Relaxed point defects in Ga3AlP4 (I-42m)

Each is one defect in a periodic cell, named by the atoms that it adds and removes. Nearby atoms may have rearranged, and its site needn't be the most stable one. Unless it was free, the lattice is the bulk crystal's, which may come from another functional.

One interstitial Zn atom (Al16Ga48P64Zn, charge +2), relaxed in r2SCAN:
129
Lattice="0 -10.9183 -10.918 -10.9183 0 -10.918 10.9183 0 -10.918" pbc="T T T"
P 1.365 -9.551 -28.662
Ga 2.728 -8.198 -27.293
P -1.375 -9.561 -25.937
P 4.096 -9.554 -25.933
P 1.369 -6.812 -25.937
Ga 0.068 -8.259 -24.63
P -4.109 -9.575 -23.216
P 1.37 -9.565 -23.186
P 6.821 -9.549 -23.2
P -1.345 -6.845 -23.216
P 4.102 -6.822 -23.2
P 1.382 -4.082 -23.22
Ga 5.456 -10.897 -21.834
Al -2.726 -8.293 -21.838
Al 2.749 -8.191 -21.842
Zn -2.74 -5.457 -21.835
Ga 0.116 -5.461 -21.83
P -6.832 -9.561 -20.483
P -1.349 -9.574 -20.454
P 4.094 -9.551 -20.465
P 9.553 -9.548 -20.473
P -4.108 -6.849 -20.457
P 1.389 -6.844 -20.451
P 6.827 -6.823 -20.474
P -1.35 -4.071 -20.459
P 4.099 -4.094 -20.474
P 1.37 -1.359 -20.485
Ga 8.191 -10.898 -19.104
Ga 0.009 -8.202 -19.097
Ga 5.465 -8.182 -19.11
Ga 2.75 -5.454 -19.103
Ga 2.728 -0.001 -19.1
Ga -5.526 -8.256 -19.041
Ga -2.728 -5.459 -18.988
Ga 0.064 -2.662 -19.041
P -4.081 -9.559 -17.737
P 1.372 -9.555 -17.734
P 6.821 -9.55 -17.741
P -6.834 -6.814 -17.735
P -1.348 -6.846 -17.72
P 4.093 -6.83 -17.74
P 9.55 -6.825 -17.747
P -4.112 -4.073 -17.72
P 1.372 -4.105 -17.736
P 6.826 -4.093 -17.746
P -1.379 -1.358 -17.736
P 4.093 -1.367 -17.744
Ga -2.735 -8.193 -16.356
Ga 2.73 -8.186 -16.371
Ga 8.194 -8.192 -16.392
Al -5.462 -5.463 -16.361
Al 0.003 -5.457 -16.361
Al 5.457 -5.456 -16.397
Ga -8.189 -2.731 -16.372
Ga -2.725 -2.726 -16.356
Ga 2.73 -2.72 -16.377
Al 0.007 0 -16.382
Al 5.452 -0.001 -16.382
P -1.36 -9.552 -15.012
P 4.09 -9.559 -15.016
P -4.094 -6.823 -15.008
P 1.363 -6.827 -15.01
P 6.806 -6.842 -15.033
P -6.823 -4.09 -15.011
P -1.365 -4.095 -15.009
P 4.089 -4.106 -15.019
P 9.572 -4.076 -15.033
P -4.099 -1.367 -15.012
P 1.362 -1.366 -15.015
P 6.833 -1.357 -15.019
Ga 8.189 -5.459 -13.762
Ga 5.452 -8.201 -13.654
Ga -8.169 -5.464 -13.65
Ga 5.389 -2.658 -13.712
Ga 2.728 0.001 -13.66
Ga -2.734 -10.899 -13.65
Ga -5.459 -8.188 -13.649
Ga -0.004 -8.185 -13.642
Ga -2.73 -5.459 -13.642
Ga 2.71 -5.453 -13.65
Ga -5.456 -2.733 -13.642
Ga -0.002 -2.729 -13.648
Ga -8.189 0 -13.643
Ga -2.727 -0.019 -13.65
P 1.363 -9.554 -12.284
P -1.364 -6.82 -12.282
P 4.077 -6.837 -12.302
P -4.095 -4.097 -12.281
P 1.355 -4.096 -12.282
P 6.804 -4.07 -12.3
P -6.822 -1.364 -12.284
P -1.363 -1.368 -12.282
P 4.086 -1.352 -12.269
P 9.568 -1.344 -12.299
Ga 0.001 -10.902 -10.914
Al -2.729 -8.183 -10.922
Al 2.713 -8.19 -10.917
Ga -5.453 -5.459 -10.915
Ga -0.007 -5.46 -10.915
Ga 5.34 -5.457 -10.912
Al -8.173 -2.728 -10.918
Al -2.73 -2.735 -10.921
Al 2.71 -2.728 -10.925
Al 8.186 -2.624 -10.92
Ga -5.461 -0.016 -10.913
Ga 0.001 -0.021 -10.915
P 1.359 -6.825 -9.555
P -1.367 -4.095 -9.556
P -4.095 -1.37 -9.555
P 4.071 -4.074 -9.531
P 1.365 -1.368 -9.547
P 6.807 -1.343 -9.537
Ga -0.002 -8.188 -8.189
Ga -2.73 -5.458 -8.194
Ga 2.708 -5.464 -8.185
Ga -5.459 -2.73 -8.19
Ga -0.007 -2.734 -8.192
Ga 5.45 -2.716 -8.178
Ga -2.733 -0.02 -8.186
Ga 2.729 0.001 -8.188
P 1.365 -4.087 -6.823
P -1.364 -1.368 -6.821
P 4.087 -1.362 -6.817
Al 0.001 -5.463 -5.48
Ga -2.736 -2.727 -5.474
Al -0.002 0 -5.46
Al 5.461 0 -5.46
P 1.369 -1.359 -4.097
Ga 0.008 -2.717 -2.736

One interstitial Zn atom (Al16Ga48P64Zn), relaxed in r2SCAN:
129
Lattice="0 -10.9183 -10.918 -10.9183 0 -10.918 10.9183 0 -10.918" pbc="T T T"
Ga -0.002 -8.198 -30.019
P 1.363 -9.56 -28.65
Ga 2.732 -8.195 -27.292
P -1.374 -9.57 -25.943
P 4.09 -9.562 -25.927
P 1.382 -6.819 -25.95
Ga 0.041 -8.224 -24.631
Ga 5.455 -8.198 -24.563
P -4.106 -9.563 -23.2
P 1.365 -9.559 -23.193
P 6.821 -9.561 -23.196
P -1.332 -6.86 -23.238
P 4.095 -6.829 -23.197
P 1.395 -4.08 -23.213
Al -8.205 -8.207 -21.827
Al -2.732 -8.231 -21.836
Al 2.732 -8.195 -21.837
Al 8.188 -8.198 -21.833
Zn -2.737 -5.475 -21.836
Ga 0.085 -5.46 -21.84
Ga 5.458 -5.463 -21.83
Ga 0.004 -0.011 -21.824
P -6.847 -9.569 -20.459
P -1.365 -9.558 -20.463
P 4.092 -9.562 -20.475
P 9.553 -9.562 -20.469
P 1.38 -6.835 -20.455
P 6.825 -6.829 -20.471
P 4.095 -4.097 -20.467
P 1.383 -1.357 -20.46
P -4.132 -6.862 -20.441
P -1.334 -4.075 -20.444
Ga -2.74 -10.917 -19.1
Ga -5.521 -8.24 -19.059
Ga 0 -8.195 -19.098
Ga 5.459 -8.196 -19.11
Ga -8.203 -5.47 -19.091
Ga 2.736 -5.459 -19.094
Ga 8.184 -5.461 -19.104
Ga -5.462 -2.731 -19.1
Ga 0.056 -2.694 -19.066
Ga 5.455 -2.727 -19.103
Ga -2.724 -0.01 -19.1
Ga 2.727 -0.005 -19.099
Ga -2.736 -5.462 -19.029
P -4.101 -9.564 -17.725
P 1.364 -9.557 -17.731
P 6.823 -9.564 -17.747
P -6.84 -6.826 -17.722
P -1.357 -6.84 -17.718
P 4.095 -6.834 -17.743
P 9.55 -6.828 -17.741
P -4.112 -4.086 -17.712
P 1.372 -4.104 -17.727
P 6.819 -4.095 -17.739
P -1.362 -1.365 -17.728
P 4.087 -1.372 -17.732
Ga -2.74 -8.201 -16.363
Ga 2.729 -8.188 -16.371
Ga 8.188 -8.203 -16.39
Al -5.47 -5.469 -16.363
Al 0.004 -5.459 -16.366
Al 5.448 -5.462 -16.389
Ga -8.193 -2.735 -16.372
Ga -2.725 -2.724 -16.364
Ga 2.719 -2.739 -16.375
Al -0.005 -0.009 -16.375
Al 5.456 -0.003 -16.376
P -1.37 -9.561 -15.008
P 4.091 -9.559 -15.012
P -4.097 -6.829 -15.004
P 1.357 -6.832 -15.009
P 6.808 -6.843 -15.041
P -6.822 -4.092 -15.008
P -1.366 -4.096 -15.006
P 4.07 -4.11 -15.03
P 9.564 -4.082 -15.043
P -4.095 -1.363 -15.01
P 1.362 -1.37 -15.011
P 6.824 -1.358 -15.024
Ga -8.176 -5.467 -13.655
Ga 2.712 -5.463 -13.652
Ga 8.188 -5.464 -13.745
Ga 5.414 -2.707 -13.713
Ga -0.006 -8.197 -13.642
Ga 5.452 -8.193 -13.646
Ga -2.731 -5.462 -13.64
Ga -5.457 -2.727 -13.643
Ga -0.003 -2.729 -13.643
Ga 10.915 -2.73 -13.645
Ga -8.192 -0.001 -13.64
Ga -2.731 -0.004 -13.645
Ga 2.724 -0.006 -13.644
Ga 8.182 -0.004 -13.648
P 1.354 -9.563 -12.276
P -1.368 -6.829 -12.276
P 4.063 -6.842 -12.288
P -4.097 -4.098 -12.276
P 1.358 -4.1 -12.278
P 6.789 -4.072 -12.318
P -6.824 -1.364 -12.28
P -1.368 -1.365 -12.277
P 4.088 -1.367 -12.278
P 9.552 -1.363 -12.28
Ga -0.006 -5.464 -10.912
Ga 5.37 -5.463 -10.914
Al -8.177 -2.72 -10.909
Al -2.736 -2.729 -10.915
Al 2.72 -2.73 -10.921
Al 8.185 -2.702 -10.916
Ga -5.474 -0.001 -10.908
Ga -0.004 -0.001 -10.915
Ga 5.457 -0.009 -10.917
P -1.372 -4.097 -9.554
P -4.1 -1.362 -9.552
P 1.363 -1.363 -9.554
P 1.358 -6.831 -9.55
P 4.068 -4.089 -9.532
P 6.82 -1.367 -9.547
Ga -0.008 -2.727 -8.192
Ga 2.726 -0.001 -8.185
P 1.359 -4.089 -6.826
P -1.368 -1.36 -6.826
P 4.088 -1.369 -6.819
Al 0.007 -5.464 -5.473
Ga -2.735 -2.72 -5.471
Al -0.005 -0.005 -5.454
Al 5.459 -0.003 -5.46
P 1.364 -1.368 -4.089

One interstitial Zn atom (Al16Ga48P64Zn, charge +1, atomic moments summing to 0.5 μB), relaxed in r2SCAN:
129
Lattice="0 -10.9183 -10.918 -10.9183 0 -10.918 10.9183 0 -10.918" pbc="T T T"
Ga 0.005 -10.915 -32.743
Ga -2.724 -10.914 -30.02
Ga 0 -8.193 -30.023
P 1.364 -9.555 -28.657
Ga 2.731 -8.199 -27.296
P -1.373 -9.565 -25.942
P 4.091 -9.557 -25.929
P 1.375 -6.821 -25.945
Ga 0.053 -8.242 -24.63
Ga 5.457 -8.193 -24.565
P -4.108 -9.569 -23.208
P 1.37 -9.559 -23.193
P 6.822 -9.555 -23.199
P -1.338 -6.855 -23.229
P 4.098 -6.825 -23.2
P 1.393 -4.078 -23.216
Ga 5.456 -10.913 -21.839
Al -2.729 -8.267 -21.837
Al 2.741 -8.193 -21.84
Zn -2.739 -5.464 -21.839
Ga 0.102 -5.458 -21.84
P -6.838 -9.564 -20.471
P -1.354 -9.568 -20.46
P 4.095 -9.556 -20.472
P 9.553 -9.554 -20.471
P -4.12 -6.853 -20.451
P 1.383 -6.836 -20.457
P 6.823 -6.826 -20.472
P -1.341 -4.075 -20.451
P 4.097 -4.097 -20.469
P 1.378 -1.357 -20.469
Ga -5.519 -8.246 -19.054
Ga 0.004 -8.195 -19.1
Ga 5.461 -8.19 -19.108
Ga -8.204 -5.467 -19.096
Ga 2.741 -5.455 -19.098
Ga 0.057 -2.678 -19.056
Ga 5.456 -2.728 -19.105
Ga 2.729 -0.001 -19.099
Ga -2.732 -5.461 -19.006
P -4.094 -9.563 -17.731
P 1.365 -9.556 -17.736
P 6.824 -9.556 -17.744
P -6.834 -6.822 -17.731
P -1.35 -6.84 -17.718
P 4.096 -6.829 -17.741
P 9.552 -6.826 -17.746
P -4.112 -4.08 -17.715
P 1.371 -4.101 -17.733
P 6.821 -4.094 -17.744
P -1.367 -1.36 -17.731
P 4.09 -1.368 -17.739
Ga -2.738 -8.197 -16.363
Ga 2.73 -8.188 -16.375
Ga 8.194 -8.197 -16.392
Al -5.467 -5.467 -16.362
Al 0.006 -5.455 -16.362
Al 5.453 -5.456 -16.391
Ga -8.191 -2.733 -16.374
Ga -2.724 -2.723 -16.362
Ga 2.724 -2.727 -16.378
Al 0.004 -0.004 -16.378
Al 5.45 0 -16.38
P -1.368 -9.556 -15.012
P 4.093 -9.555 -15.012
P -4.095 -6.827 -15.007
P 1.363 -6.83 -15.01
P 6.81 -6.841 -15.037
P -6.824 -4.092 -15.01
P -1.365 -4.094 -15.008
P 4.079 -4.102 -15.026
P 9.566 -4.079 -15.042
P -4.095 -1.363 -15.011
P 1.364 -1.367 -15.013
P 6.825 -1.356 -15.025
Ga 8.189 -5.459 -13.755
Ga -2.737 -10.911 -13.651
Ga -8.175 -5.468 -13.655
Ga 2.714 -5.456 -13.653
Ga 5.401 -2.68 -13.714
Ga 2.726 -0.002 -13.652
Ga -0.004 -8.192 -13.645
Ga 5.454 -8.193 -13.65
Ga -2.73 -5.46 -13.642
Ga -5.457 -2.73 -13.645
Ga 0 -2.729 -13.646
Ga -2.727 -0.009 -13.648
P 1.358 -9.559 -12.281
P -1.366 -6.826 -12.281
P 4.067 -6.84 -12.294
P -4.096 -4.096 -12.281
P 1.359 -4.099 -12.281
P 6.794 -4.066 -12.313
P -6.822 -1.363 -12.284
P -1.365 -1.367 -12.281
P 4.086 -1.36 -12.276
P 9.561 -1.35 -12.29
Al -2.73 -8.189 -10.918
Al 2.711 -8.2 -10.911
Ga -5.457 -5.46 -10.915
Ga -0.007 -5.461 -10.915
Ga 5.353 -5.459 -10.917
Al -8.172 -2.721 -10.911
Al -2.732 -2.732 -10.919
Al 2.714 -2.727 -10.924
Al 8.189 -2.66 -10.919
Ga -5.467 -0.009 -10.909
Ga 0.002 -0.009 -10.922
P 1.359 -6.825 -9.552
P -1.368 -4.095 -9.554
P -4.096 -1.367 -9.553
P 1.362 -1.364 -9.553
P 4.069 -4.081 -9.535
P 6.814 -1.354 -9.544
Ga -2.732 -5.459 -8.191
Ga -0.005 -2.73 -8.191
Ga 5.455 -2.725 -8.182
Ga -2.737 -0.008 -8.185
Ga 2.728 0 -8.189
P 1.361 -4.09 -6.825
P -1.367 -1.364 -6.826
P 4.09 -1.366 -6.821
Al 0.005 -5.466 -5.476
Ga -2.739 -2.722 -5.474
Al -0.004 -0.003 -5.457
Al 5.46 0 -5.461
P 1.364 -1.368 -4.092
Ga 0 -2.727 -2.731
Ga 2.727 -0.001 -2.726
